Relaxed crystal structures

Mg2Pb (Fm-3m), relaxed in PBE:
{"group": "Fm-3m", "cell": {"a": 6.922}, "sites": [["Mg", "8c", 0.25, 0.25, 0.25], ["Pb", "4a", 0, 0, 0]]}

Ir2P (Fm-3m), relaxed in PBE:
{"group": "Fm-3m", "cell": {"a": 5.586}, "sites": [["Ir", "8c", 0.25, 0.25, 0.25], ["P", "4a", 0, 0, 0]]}

PbO2 (Fm-3m), relaxed in PBE:
{"group": "Fm-3m", "cell": {"a": 5.407}, "sites": [["O", "8c", 0.25, 0.25, 0.25], ["Pb", "4a", 0, 0, 0]]}

BiO2 (Fm-3m), relaxed in PBE:
{"group": "Fm-3m", "cell": {"a": 5.519}, "sites": [["O", "8c", 0.25, 0.25, 0.25], ["Bi", "4a", 0, 0, 0]]}

Rh2P (Fm-3m), relaxed in PBE:
{"group": "Fm-3m", "cell": {"a": 5.544}, "sites": [["Rh", "8c", 0.25, 0.25, 0.25], ["P", "4a", 0, 0, 0]]}

Pt2Si (Fm-3m), relaxed in PBE:
{"group": "Fm-3m", "cell": {"a": 5.74}, "sites": [["Pt", "8c", 0.25, 0.25, 0.25], ["Si", "4a", 0, 0, 0]]}

CoSi2 (Fm-3m), relaxed in PBE:
{"group": "Fm-3m", "cell": {"a": 5.36}, "sites": [["Si", "8c", 0.25, 0.25, 0.25], ["Co", "4a", 0, 0, 0]]}

Pt2Ga (Fm-3m), relaxed in PBE:
{"group": "Fm-3m", "cell": {"a": 5.874}, "sites": [["Pt", "8c", 0.25, 0.25, 0.25], ["Ga", "4a", 0, 0, 0]]}

Pt2Al (Fm-3m), relaxed in PBE:
{"group": "Fm-3m", "cell": {"a": 5.824}, "sites": [["Pt", "8c", 0.25, 0.25, 0.25], ["Al", "4a", 0, 0, 0]]}

Pt2Be (Fm-3m), relaxed in PBE:
{"group": "Fm-3m", "cell": {"a": 5.508}, "sites": [["Pt", "8c", 0.25, 0.25, 0.25], ["Be", "4a", 0, 0, 0]]}

Ir2Si (Fm-3m), relaxed in PBE:
{"group": "Fm-3m", "cell": {"a": 5.648}, "sites": [["Ir", "8c", 0.25, 0.25, 0.25], ["Si", "4a", 0, 0, 0]]}

RhSi2 (Fm-3m), relaxed in PBE:
{"group": "Fm-3m", "cell": {"a": 5.688}, "sites": [["Si", "8c", 0.25, 0.25, 0.25], ["Rh", "4a", 0, 0, 0]]}
